Relaxed structures from a DFT study of these cases:
- the reaction Ga* + F* + H(Me2amd)(g) → Ga(Me2amd)* + HF(g) (Me2amd = N,N'-dimethylacetamidinate) at a top Ga atom (originally bonded to 3 F and 2 O) on fluorinated β-Ga2O3(010), with 11.6 F per nm²
- the reaction Ga(Me2amd)* + 2 F* → Ga vacancy + GaF2(Me2amd)(g) (Me2amd = N,N'-dimethylacetamidinate) at a top Ga atom (originally bonded to 3 F and 2 O) on fluorinated β-Ga2O3(010), with 11.6 F per nm²
- the reaction Ga* + 3 F* → Ga vacancy + GaF3(g) at a top Ga atom (originally bonded to 3 F and 2 O) on fluorinated β-Ga2O3(010), with 11.6 F per nm²
- the reaction Ga* + 3 F* + H(Me2amd)(g) → Ga vacancy + GaF2(Me2amd)(g) + HF(g) (Me2amd = N,N'-dimethylacetamidinate) at a top Ga atom (originally bonded to 3 F and 2 O) on fluorinated β-Ga2O3(010), with 11.6 F per nm²
- the vacancy left by removing a top Ga atom (originally bonded to 3 F and 2 O) and 3 F on fluorinated β-Ga2O3(010), with 11.6 F per nm²
- a top Ga atom (originally bonded to 3 F and 2 O) carrying 1 Me2amd (the surface has 1 F fewer; Me2amd = N,N'-dimethylacetamidinate) on fluorinated β-Ga2O3(010), with 11.6 F per nm²

They can include metastable forms and reference structures, such as a clean host or a free molecule. Learned potentials proposed many of the starting structures, and made any amorphous part.

A slab (C4F31Ga48H9N2O56), relaxed in r2SCAN+rVV10 with the first 48 atoms held:
150
Lattice="11.595 0 0 -2.9132 11.8541 0 0 0 30" pbc="T T F"
F 0.421 1.846 6.002
F 6.207 1.847 6.006
F 2.45 10.017 6.001
F 8.243 10.016 6
F 1.438 5.93 6.186
F 7.235 5.929 6.186
F 4.337 5.929 6.371
F 10.134 5.93 6.371
Ga 0.072 5.023 7.224
Ga 5.868 5.022 7.224
Ga 2.802 6.839 7.224
Ga 8.6 6.838 7.224
F 1.545 0.019 7.572
F 7.342 0.02 7.572
Ga 1.18 1.976 7.566
Ga 6.975 1.976 7.567
O 1.456 3.825 7.609
F 4.438 3.794 7.647
O 7.253 3.825 7.608
F 10.237 3.793 7.646
O 1.418 8.035 7.608
O 7.216 8.034 7.609
F -1.565 8.067 7.646
F 4.232 8.066 7.645
Ga 1.692 9.885 7.566
Ga 7.489 9.884 7.566
F 1.327 11.842 7.574
F 7.126 11.844 7.573
O 0.003 5.939 8.832
O 2.871 5.923 8.832
O 5.801 5.938 8.832
O 8.669 5.922 8.832
O 2.711 2.022 8.922
O 8.508 2.022 8.923
Ga 2.882 4.02 8.894
Ga 8.68 4.019 8.893
Ga -0.009 7.841 8.893
Ga 5.79 7.84 8.894
O 0.161 9.838 8.921
O 5.959 9.839 8.92
Ga 4.268 1.071 9.055
Ga 10.066 1.071 9.054
O 0.104 1.823 9.086
O 5.9 1.823 9.087
O 2.77 10.037 9.085
O 8.567 10.038 9.085
Ga -1.396 10.79 9.053
Ga 4.402 10.79 9.053
Ga -0.033 4.849 10.319
Ga 5.762 4.845 10.319
Ga 2.907 7.015 10.314
Ga 8.715 7.013 10.319
O 4.156 3.971 10.38
O 9.956 3.974 10.375
O -1.279 7.902 10.379
O 4.514 7.894 10.376
O 7.334 3.847 10.469
O 1.54 3.852 10.468
O 1.344 8.027 10.474
O 7.134 8.002 10.465
O 4.267 0.081 10.62
O 10.065 0.052 10.584
Ga 1.35 1.859 10.554
Ga 7.129 1.855 10.565
Ga 1.533 10.024 10.573
Ga 7.33 9.996 10.557
O -1.397 11.8 10.582
O 4.415 11.798 10.583
O 0.068 5.89 11.848
Ga 2.985 4.073 11.9
Ga 8.781 4.074 11.89
O 5.855 5.856 11.87
O 2.824 5.992 11.855
O 8.61 5.99 11.858
Ga -0.097 7.807 11.897
Ga 5.697 7.771 11.882
O 2.789 2.081 11.977
O 8.59 2.087 11.976
O 0.092 9.791 11.993
O 5.891 9.762 11.982
Ga 10.154 1.078 12.119
O 0.157 1.974 12.06
O 5.967 1.953 12.086
O 2.691 9.941 12.103
O 8.508 9.867 12.071
Ga -1.491 10.767 12.112
Ga 4.322 10.774 12.119
Ga 4.358 1.071 12.213
O 4.207 4.094 13.41
O 10.02 4.136 13.375
Ga 5.848 4.826 13.391
Ga 0.055 4.885 13.377
Ga 2.825 7.032 13.362
Ga 8.631 6.982 13.397
O -1.329 7.726 13.39
O 4.471 7.749 13.368
Ga 1.422 1.905 13.524
O 1.606 3.936 13.503
O 7.43 3.921 13.517
O 7.072 7.929 13.534
O 1.27 7.964 13.526
Ga 7.242 9.938 13.55
O 1.436 0.001 13.592
Ga 7.248 1.897 13.559
Ga 1.448 10.015 13.614
O 7.231 11.838 13.604
O 4.402 11.851 13.602
O 4.347 0.066 13.78
O 2.794 2.103 14.796
O 8.688 2.102 14.829
F -0.117 2.163 14.795
F 5.757 2.188 14.772
F 2.843 5.939 14.835
F 3.013 9.676 14.79
F 8.787 9.701 14.818
O 0 9.752 14.836
Ga 3.067 3.931 14.892
Ga 8.933 3.951 14.878
F 0.13 5.923 14.888
F 5.875 5.901 14.889
F 8.59 5.928 14.897
Ga -0.222 7.906 14.881
Ga 5.568 7.882 14.867
O 5.837 9.728 14.857
Ga 10.074 0.908 15.208
Ga 4.474 10.935 15.21
Ga -1.392 10.953 15.201
Ga 4.226 1.068 15.433
F 11.569 0.011 16.064
F 3.108 11.794 16.097
F -0.175 11.817 16.31
F 5.873 11.843 16.269
F 9.544 4.096 16.512
F -0.772 7.725 16.531
F 4.919 7.71 16.492
N 3.457 4.086 16.747
H 2.014 5.6 16.909
N 4.397 1.945 17.177
C 2.921 5.289 17.42
H 3.626 6.121 17.4
C 4.116 3.197 17.513
H 4.659 0.031 17.967
C 4.881 1.056 18.244
H 5.962 1.137 18.386
H 2.638 5.057 18.444
H 4.783 4.757 18.82
C 4.592 3.688 18.859
H 5.512 3.183 19.136
H 4.371 1.261 19.184
H 3.856 3.503 19.645

A slab (C4F31Ga48H9N2O56), relaxed in r2SCAN+rVV10 with the first 48 atoms held:
150
Lattice="11.595 0 0 -2.9132 11.8541 0 0 0 30" pbc="T T F"
F 0.421 1.846 6.002
F 6.207 1.847 6.006
F 2.45 10.017 6.001
F 8.243 10.016 6
F 1.438 5.93 6.186
F 7.235 5.929 6.186
F 4.337 5.929 6.371
F 10.134 5.93 6.371
Ga 0.072 5.023 7.224
Ga 5.868 5.022 7.224
Ga 2.802 6.839 7.224
Ga 8.6 6.838 7.224
F 1.545 0.019 7.572
F 7.342 0.02 7.572
Ga 1.18 1.976 7.566
Ga 6.975 1.976 7.567
O 1.456 3.825 7.609
F 4.438 3.794 7.647
O 7.253 3.825 7.608
F 10.237 3.793 7.646
O 1.418 8.035 7.608
O 7.216 8.034 7.609
F -1.565 8.067 7.646
F 4.232 8.066 7.645
Ga 1.692 9.885 7.566
Ga 7.489 9.884 7.566
F 1.327 11.842 7.574
F 7.126 11.844 7.573
O 0.003 5.939 8.832
O 2.871 5.923 8.832
O 5.801 5.938 8.832
O 8.669 5.922 8.832
O 2.711 2.022 8.922
O 8.508 2.022 8.923
Ga 2.882 4.02 8.894
Ga 8.68 4.019 8.893
Ga -0.009 7.841 8.893
Ga 5.79 7.84 8.894
O 0.161 9.838 8.921
O 5.959 9.839 8.92
Ga 4.268 1.071 9.055
Ga 10.066 1.071 9.054
O 0.104 1.823 9.086
O 5.9 1.823 9.087
O 2.77 10.037 9.085
O 8.567 10.038 9.085
Ga -1.396 10.79 9.053
Ga 4.402 10.79 9.053
Ga -0.033 4.846 10.313
Ga 5.765 4.849 10.323
Ga 2.906 7.01 10.323
Ga 8.717 7.016 10.318
O 4.157 3.979 10.382
O 9.955 3.972 10.372
O -1.28 7.908 10.377
O 4.515 7.886 10.379
Ga 1.356 1.858 10.548
O 7.336 3.848 10.466
O 1.541 3.854 10.467
O 1.344 8.026 10.473
O 7.132 8 10.466
O 10.065 0.049 10.582
O 4.268 0.081 10.618
Ga 7.128 1.853 10.561
Ga 1.534 10.024 10.572
Ga 7.329 9.993 10.559
O -1.397 11.796 10.583
O 4.416 11.796 10.584
O 0.063 5.895 11.836
Ga 2.991 4.075 11.902
Ga 8.774 4.079 11.884
O 5.857 5.85 11.879
O 2.817 5.993 11.87
O 8.615 5.996 11.858
Ga -0.096 7.81 11.896
Ga 5.695 7.766 11.889
O 2.795 2.087 11.961
O 8.594 2.081 11.972
O 0.094 9.791 11.996
O 5.89 9.757 11.986
Ga 10.16 1.072 12.119
O 0.161 1.968 12.053
O 5.969 1.96 12.077
O 2.693 9.935 12.1
O 8.504 9.865 12.074
Ga -1.494 10.759 12.113
Ga 4.322 10.768 12.12
Ga 4.362 1.07 12.213
O 4.193 4.12 13.445
O 10.024 4.119 13.353
Ga 5.849 4.824 13.407
Ga 0.047 4.885 13.356
Ga 2.825 7.024 13.39
Ga 8.631 6.988 13.399
O -1.332 7.74 13.39
O 4.474 7.736 13.374
Ga 1.428 1.891 13.507
Ga 7.273 1.893 13.537
O 1.594 3.935 13.493
O 7.439 3.925 13.509
O 7.073 7.932 13.547
O 1.269 7.966 13.531
Ga 7.24 9.934 13.562
Ga 1.45 10.022 13.613
O -1.48 11.848 13.589
O 4.403 11.845 13.604
O 7.228 11.836 13.607
O 4.359 0.066 13.773
O 2.832 2.087 14.729
F 5.817 2.164 14.75
O 8.696 2.107 14.833
F -0.105 2.154 14.786
F 3.022 9.654 14.774
F 8.798 9.721 14.827
Ga 2.997 3.932 14.885
Ga 8.955 3.951 14.867
F 0.11 5.925 14.86
F 5.899 5.901 14.901
F 8.609 5.919 14.894
F 2.838 5.953 14.884
Ga -0.22 7.919 14.879
Ga 5.556 7.881 14.883
O 5.829 9.728 14.868
O 0.007 9.765 14.851
Ga 10.074 0.906 15.211
Ga 4.446 10.927 15.21
Ga -1.372 10.976 15.212
Ga 4.262 1.101 15.434
F 11.568 0.022 16.079
F 3.012 11.746 16.085
F 2.767 0.017 16.31
F 8.741 0.003 16.264
F 9.659 4.091 16.468
F -0.737 7.704 16.535
F 4.866 7.695 16.485
H 1.444 5.422 16.648
N 2.933 3.953 16.786
N 4.491 2.208 17.065
H 6.512 1.724 17.266
C 1.973 4.87 17.416
C 3.675 3.147 17.549
C 5.646 1.855 17.909
H 1.223 4.324 17.991
H 2.475 5.593 18.061
H 5.49 0.924 18.46
H 5.878 2.655 18.608
C 3.587 3.353 19.037
H 2.544 3.461 19.328
H 4.098 4.272 19.338
H 4.01 2.516 19.581

A slab (C4F31Ga48H9N2O56), relaxed in r2SCAN+rVV10 with the first 48 atoms held:
150
Lattice="11.595 0 0 -2.9132 11.8541 0 0 0 30" pbc="T T F"
F 0.421 1.846 6.002
F 6.207 1.847 6.006
F 2.45 10.017 6.001
F 8.243 10.016 6
F 1.438 5.93 6.186
F 7.235 5.929 6.186
F 4.337 5.929 6.371
F 10.134 5.93 6.371
Ga 0.072 5.023 7.224
Ga 5.868 5.022 7.224
Ga 2.802 6.839 7.224
Ga 8.6 6.838 7.224
F 1.545 0.019 7.572
F 7.342 0.02 7.572
Ga 1.18 1.976 7.566
Ga 6.975 1.976 7.567
O 1.456 3.825 7.609
F 4.438 3.794 7.647
O 7.253 3.825 7.608
F 10.237 3.793 7.646
O 1.418 8.035 7.608
O 7.216 8.034 7.609
F -1.565 8.067 7.646
F 4.232 8.066 7.645
Ga 1.692 9.885 7.566
Ga 7.489 9.884 7.566
F 1.327 11.842 7.574
F 7.126 11.844 7.573
O 0.003 5.939 8.832
O 2.871 5.923 8.832
O 5.801 5.938 8.832
O 8.669 5.922 8.832
O 2.711 2.022 8.922
O 8.508 2.022 8.923
Ga 2.882 4.02 8.894
Ga 8.68 4.019 8.893
Ga -0.009 7.841 8.893
Ga 5.79 7.84 8.894
O 0.161 9.838 8.921
O 5.959 9.839 8.92
Ga 4.268 1.071 9.055
Ga 10.066 1.071 9.054
O 0.104 1.823 9.086
O 5.9 1.823 9.087
O 2.77 10.037 9.085
O 8.567 10.038 9.085
Ga -1.396 10.79 9.053
Ga 4.402 10.79 9.053
Ga 5.756 4.847 10.319
Ga -0.036 4.852 10.325
Ga 2.91 7.009 10.325
Ga 8.713 7.013 10.319
O 4.153 3.963 10.378
O 9.953 3.973 10.377
O -1.28 7.897 10.377
O 4.516 7.888 10.377
O 1.534 3.846 10.47
O 7.331 3.851 10.469
O 1.34 8.015 10.47
O 7.138 8.01 10.468
O 4.266 0.072 10.601
O 10.058 0.053 10.579
Ga 1.345 1.848 10.559
Ga 7.134 1.861 10.563
Ga 1.529 10.013 10.559
Ga 7.336 9.999 10.563
O -1.393 11.788 10.6
O 4.411 11.806 10.579
Ga 2.97 4.065 11.893
Ga 8.773 4.082 11.889
O 0.058 5.88 11.864
O 5.855 5.862 11.864
O 2.817 5.982 11.865
O 8.613 5.998 11.864
Ga -0.098 7.796 11.892
Ga 5.696 7.778 11.89
O 2.776 2.073 11.99
O 8.582 2.095 11.98
O 0.098 9.787 11.987
O 5.888 9.766 11.979
Ga 10.145 1.079 12.114
O 0.164 1.943 12.066
O 5.961 1.964 12.089
O 2.711 9.919 12.066
O 8.51 9.896 12.088
Ga 4.325 10.782 12.116
Ga 4.353 1.085 12.157
Ga -1.477 10.777 12.157
O 4.207 4.076 13.385
O 9.998 4.142 13.376
Ga 0.045 4.874 13.401
Ga 5.83 4.852 13.394
Ga 2.829 6.988 13.401
Ga 8.639 7.007 13.394
O 4.469 7.722 13.376
O -1.333 7.783 13.385
O 1.599 3.919 13.511
O 7.393 3.917 13.527
O 1.276 7.943 13.513
O 7.074 7.941 13.524
O 7.289 0.002 13.602
O 10.099 0.005 13.6
Ga 1.392 1.888 13.565
Ga 7.232 1.901 13.557
Ga 1.484 9.974 13.565
Ga 7.238 9.959 13.553
O 4.35 0.033 13.684
O -1.474 11.829 13.685
F -0.157 2.212 14.737
F 3.03 9.662 14.74
O 8.62 2.134 14.849
O 5.853 9.725 14.849
O 0.091 9.802 14.843
O 2.777 2.064 14.852
F 5.683 2.129 14.861
Ga 3.079 3.92 14.869
Ga 8.905 3.979 14.878
F 2.789 5.905 14.883
F 5.885 5.917 14.888
F 8.582 5.944 14.889
F 0.084 5.956 14.882
Ga -0.203 7.944 14.868
Ga 5.564 7.881 14.878
F 8.778 9.724 14.859
Ga 9.994 0.95 15.205
Ga 4.49 10.915 15.21
Ga 4.251 0.956 15.295
Ga -1.392 10.903 15.297
F 11.356 0.13 16.092
F 3.157 11.742 16.116
F 8.714 0 16.27
F 3.778 4.048 16.471
F 9.586 4.108 16.484
F -0.893 7.817 16.474
F 4.885 7.755 16.485
N 3.832 0.681 17.132
N -0.951 11.111 17.137
H 5.293 2.184 17.277
H 8.928 9.912 17.298
C 0.013 11.787 17.752
C 4.764 1.498 17.934
C -1.894 10.318 17.946
H 5.509 0.88 18.437
H -1.391 9.471 18.412
H 4.219 2.112 18.65
H -2.389 10.936 18.696
C 0.059 11.708 19.252
H 3.939 0.141 19.645
H -0.164 10.698 19.586
H 2.215 0.517 19.68

A slab (C4F31Ga48H9N2O56), relaxed in r2SCAN+rVV10 with the first 48 atoms held:
150
Lattice="11.595 0 0 -2.9132 11.8541 0 0 0 30" pbc="T T F"
F 0.421 1.846 6.002
F 6.207 1.847 6.006
F 2.45 10.017 6.001
F 8.243 10.016 6
F 1.438 5.93 6.186
F 7.235 5.929 6.186
F 4.337 5.929 6.371
F 10.134 5.93 6.371
Ga 0.072 5.023 7.224
Ga 5.868 5.022 7.224
Ga 2.802 6.839 7.224
Ga 8.6 6.838 7.224
F 1.545 0.019 7.572
F 7.342 0.02 7.572
Ga 1.18 1.976 7.566
Ga 6.975 1.976 7.567
O 1.456 3.825 7.609
F 4.438 3.794 7.647
O 7.253 3.825 7.608
F 10.237 3.793 7.646
O 1.418 8.035 7.608
O 7.216 8.034 7.609
F -1.565 8.067 7.646
F 4.232 8.066 7.645
Ga 1.692 9.885 7.566
Ga 7.489 9.884 7.566
F 1.327 11.842 7.574
F 7.126 11.844 7.573
O 0.003 5.939 8.832
O 2.871 5.923 8.832
O 5.801 5.938 8.832
O 8.669 5.922 8.832
O 2.711 2.022 8.922
O 8.508 2.022 8.923
Ga 2.882 4.02 8.894
Ga 8.68 4.019 8.893
Ga -0.009 7.841 8.893
Ga 5.79 7.84 8.894
O 0.161 9.838 8.921
O 5.959 9.839 8.92
Ga 4.268 1.071 9.055
Ga 10.066 1.071 9.054
O 0.104 1.823 9.086
O 5.9 1.823 9.087
O 2.77 10.037 9.085
O 8.567 10.038 9.085
Ga -1.396 10.79 9.053
Ga 4.402 10.79 9.053
Ga 5.756 4.847 10.32
Ga -0.036 4.852 10.324
Ga 2.91 7.009 10.325
Ga 8.713 7.013 10.319
O 4.153 3.964 10.378
O 9.953 3.973 10.376
O -1.28 7.898 10.377
O 4.516 7.887 10.377
O 1.534 3.847 10.47
O 7.331 3.851 10.468
O 1.34 8.015 10.469
O 7.138 8.009 10.467
O 4.266 0.072 10.601
O 10.057 0.053 10.579
Ga 1.345 1.848 10.559
Ga 7.134 1.861 10.563
Ga 1.529 10.012 10.559
Ga 7.335 9.999 10.563
O -1.393 11.788 10.6
O 4.411 11.806 10.579
Ga 2.971 4.066 11.893
Ga 8.773 4.083 11.888
O 0.058 5.88 11.864
O 5.855 5.862 11.864
O 2.816 5.982 11.866
O 8.614 5.998 11.864
Ga -0.097 7.796 11.893
Ga 5.696 7.778 11.89
O 2.776 2.074 11.988
O 8.581 2.094 11.978
O 0.098 9.787 11.989
O 5.888 9.765 11.978
Ga 10.145 1.078 12.115
O 0.163 1.943 12.065
O 5.96 1.964 12.088
O 2.71 9.919 12.066
O 8.509 9.895 12.087
Ga 4.325 10.781 12.115
Ga 4.352 1.084 12.158
Ga -1.478 10.776 12.157
O 4.207 4.077 13.386
O 10.001 4.139 13.372
Ga 0.045 4.874 13.401
Ga 5.83 4.852 13.395
Ga 2.829 6.988 13.403
Ga 8.64 7.007 13.395
O 4.47 7.721 13.375
O -1.332 7.782 13.385
O 1.597 3.918 13.515
O 7.395 3.918 13.525
O 1.276 7.944 13.514
O 7.076 7.942 13.525
O 7.286 0.001 13.6
O 10.095 0.003 13.599
Ga 1.392 1.888 13.563
Ga 7.232 1.901 13.554
Ga 1.481 9.975 13.566
Ga 7.24 9.958 13.556
O 4.351 0.034 13.686
O -1.476 11.829 13.682
F -0.157 2.2 14.74
F 3.031 9.653 14.737
O 2.78 2.06 14.845
O 8.618 2.134 14.849
O 5.853 9.725 14.85
O 0.091 9.802 14.849
F 5.691 2.135 14.86
Ga 3.077 3.917 14.869
Ga 8.909 3.977 14.875
F 2.791 5.904 14.883
F 5.887 5.917 14.889
F 8.584 5.941 14.889
F 0.085 5.957 14.881
Ga -0.204 7.944 14.869
Ga 5.563 7.881 14.878
F 8.787 9.726 14.855
Ga 9.986 0.945 15.206
Ga 4.482 10.911 15.206
Ga 4.263 0.96 15.297
Ga -1.384 10.911 15.297
F 11.332 0.11 16.098
F 3.13 11.732 16.101
F 8.689 0.003 16.27
F 3.77 4.039 16.475
F 9.608 4.101 16.473
F -0.892 7.813 16.475
F 4.876 7.755 16.481
N 3.832 0.741 17.137
N -0.95 11.171 17.135
H 5.524 1.975 17.291
H 9.148 9.701 17.269
C 2.879 0.051 17.754
C 4.781 1.528 17.945
C -1.88 10.348 17.934
H 4.273 2.348 18.454
H -2.595 10.967 18.478
H -1.333 9.695 18.612
H 5.31 0.899 18.661
C 2.864 0.099 19.256
H 3.062 1.109 19.606
H 0.74 11.308 19.651
H -0.995 11.626 19.667

A molecule (C4F2GaH9N2), relaxed in r2SCAN+rVV10:
18
C4F2GaH9N2
Ga -0.684 2.007 -0.12
F 0.245 3.377 0.441
F -2.234 2.463 -0.788
N 0.294 0.563 -1.015
C 1.019 0.174 -2.198
C 0.076 -0.241 0.021
C 0.567 -1.645 0.085
N -0.623 0.374 0.969
C -1.018 -0.219 2.223
H 2.041 -0.146 -1.968
H 0.52 -0.637 -2.739
H 1.083 1.028 -2.869
H 0.236 -2.15 0.987
H 0.218 -2.202 -0.786
H 1.659 -1.655 0.054
H -0.156 -0.511 2.831
H -1.658 -1.095 2.083
H -1.586 0.515 2.79
